Relaxed crystal structures

Ga3AlSb4 (P-43m), relaxed in r2SCAN+rVV10:
{"group": "P-43m", "cell": {"a": 6.119}, "sites": [["Ga", "3c", 0, 0.5, 0.5], ["Al", "1a", 0, 0, 0], ["Sb", "4e", 0.2507, 0.2507, 0.2507]]}

Ga3AlN4 (Pm), relaxed in r2SCAN+rVV10:
{"group": "Pm", "cell": {"a": 5.13, "b": 3.157, "c": 5.467, "beta": 90.04}, "sites": [["Ga", "1a", 0, 0, 0], ["Ga", "1a", 0.4993, 0, 0.6653], ["Ga", "1b", 0, 0.5, 0.4964], ["Al", "1b", 0.4986, 0.5, 0.1642], ["N", "1a", 0.3818, 0, 0.0055], ["N", "1a", 0.8789, 0, 0.6653], ["N", "1b", 0.3797, 0.5, 0.4909], ["N", "1b", 0.8674, 0.5, 0.1642]]}

GaAl2Te3 (C2/m), relaxed in r2SCAN+rVV10:
{"group": "C2/m", "cell": {"a": 17.849, "b": 4.083, "c": 10.626, "beta": 105.17}, "sites": [["Ga", "4i", 0.2403, 0, 0.3103], ["Al", "4i", 0.1356, 0, 0.4232], ["Al", "4i", 0.4342, 0, 0.9159], ["Te", "4i", 0.1576, 0, 0.0587], ["Te", "4i", 0.1606, 0, 0.6785], ["Te", "4i", 0.4577, 0, 0.6734]]}

GaAlSb2 (P-4m2), relaxed in r2SCAN+rVV10:
{"group": "P-4m2", "cell": {"a": 4.338, "c": 6.128}, "sites": [["Ga", "1a", 0, 0, 0], ["Al", "1c", 0.5, 0.5, 0.5], ["Sb", "2g", 0, 0.5, 0.2487]]}
